Relaxed crystal structures

LiLaSb2 (P4/nmm), relaxed in r2SCAN+rVV10:
{"group": "P4/nmm", "origin": 2, "cell": {"a": 4.355, "c": 11.212}, "sites": [["La", "2c", 0.25, 0.25, 0.2626], ["Li", "2a", 0.75, 0.25, 0], ["Sb", "2b", 0.75, 0.25, 0.5], ["Sb", "2c", 0.25, 0.25, 0.8425]]}

SrZnSb2 (P4/nmm), relaxed in r2SCAN+rVV10:
{"group": "P4/nmm", "origin": 2, "cell": {"a": 4.389, "c": 11.434}, "sites": [["Sr", "2c", 0.25, 0.25, 0.2693], ["Zn", "2a", 0.75, 0.25, 0], ["Sb", "2b", 0.75, 0.25, 0.5], ["Sb", "2c", 0.25, 0.25, 0.8549]]}

LiLaSnSb (P4/nmm), relaxed in r2SCAN+rVV10:
{"group": "P4/nmm", "origin": 2, "cell": {"a": 4.317, "c": 11.535}, "sites": [["La", "2c", 0.25, 0.25, 0.256], ["Li", "2a", 0.75, 0.25, 0], ["Sn", "2b", 0.75, 0.25, 0.5], ["Sb", "2c", 0.25, 0.25, 0.8462]]}

LaMgSb2 (P4/nmm), relaxed in r2SCAN+rVV10:
{"group": "P4/nmm", "origin": 2, "cell": {"a": 4.445, "c": 11.283}, "sites": [["La", "2c", 0.25, 0.25, 0.2814], ["Mg", "2a", 0.75, 0.25, 0], ["Sb", "2b", 0.75, 0.25, 0.5], ["Sb", "2c", 0.25, 0.25, 0.8322]]}

LaZnSb2 (P4/nmm), relaxed in r2SCAN+rVV10:
{"group": "P4/nmm", "origin": 2, "cell": {"a": 4.528, "c": 10.203}, "sites": [["La", "2c", 0.25, 0.25, 0.2636], ["Zn", "2a", 0.75, 0.25, 0], ["Sb", "2b", 0.75, 0.25, 0.5], ["Sb", "2c", 0.25, 0.25, 0.8454]]}

LaMgGeSb (P4/nmm), relaxed in r2SCAN+rVV10:
{"group": "P4/nmm", "origin": 2, "cell": {"a": 4.309, "c": 11.008}, "sites": [["La", "2c", 0.25, 0.25, 0.2598], ["Mg", "2a", 0.75, 0.25, 0], ["Sb", "2b", 0.75, 0.25, 0.5], ["Ge", "2c", 0.25, 0.25, 0.8421]]}

LaMgSnSb (P4/nmm), relaxed in r2SCAN+rVV10:
{"group": "P4/nmm", "origin": 2, "cell": {"a": 4.431, "c": 11.302}, "sites": [["La", "2c", 0.25, 0.25, 0.2754], ["Mg", "2a", 0.75, 0.25, 0], ["Sn", "2b", 0.75, 0.25, 0.5], ["Sb", "2c", 0.25, 0.25, 0.8347]]}

LiThSnSb (P4/nmm), relaxed in r2SCAN+rVV10:
{"group": "P4/nmm", "origin": 2, "cell": {"a": 4.294, "c": 11.07}, "sites": [["Th", "2c", 0.25, 0.25, 0.271], ["Li", "2a", 0.75, 0.25, 0], ["Sn", "2b", 0.75, 0.25, 0.5], ["Sb", "2c", 0.25, 0.25, 0.8366]]}

LiThPbSb (P4/nmm), relaxed in r2SCAN+rVV10:
{"group": "P4/nmm", "origin": 2, "cell": {"a": 4.356, "c": 11.019}, "sites": [["Th", "2c", 0.25, 0.25, 0.2656], ["Li", "2a", 0.75, 0.25, 0], ["Pb", "2b", 0.75, 0.25, 0.5], ["Sb", "2c", 0.25, 0.25, 0.8374]]}

LaMgPbSb (P4/nmm), relaxed in r2SCAN:
{"group": "P4/nmm", "origin": 2, "cell": {"a": 4.512, "c": 11.33}, "sites": [["La", "2c", 0.25, 0.25, 0.2719], ["Mg", "2a", 0.75, 0.25, 0], ["Pb", "2b", 0.75, 0.25, 0.5], ["Sb", "2c", 0.25, 0.25, 0.8369]]}

LaMgSnSb (P4/nmm), relaxed in r2SCAN:
{"group": "P4/nmm", "origin": 2, "cell": {"a": 4.447, "c": 11.389}, "sites": [["La", "2c", 0.25, 0.25, 0.2764], ["Mg", "2a", 0.75, 0.25, 0], ["Sn", "2b", 0.75, 0.25, 0.5], ["Sb", "2c", 0.25, 0.25, 0.8367]]}

NdMgSnSb (P4/nmm), relaxed in r2SCAN:
{"group": "P4/nmm", "origin": 2, "cell": {"a": 4.391, "c": 11.143}, "sites": [["Nd", "2c", 0.25, 0.25, 0.2763], ["Mg", "2a", 0.75, 0.25, 0], ["Sn", "2b", 0.75, 0.25, 0.5], ["Sb", "2c", 0.25, 0.25, 0.8295]]}

NdMgSnSb (P4/nmm), relaxed in r2SCAN+rVV10:
{"group": "P4/nmm", "origin": 2, "cell": {"a": 4.378, "c": 11.06}, "sites": [["Nd", "2c", 0.25, 0.25, 0.275], ["Mg", "2a", 0.75, 0.25, 0], ["Sn", "2b", 0.75, 0.25, 0.5], ["Sb", "2c", 0.25, 0.25, 0.8271]]}
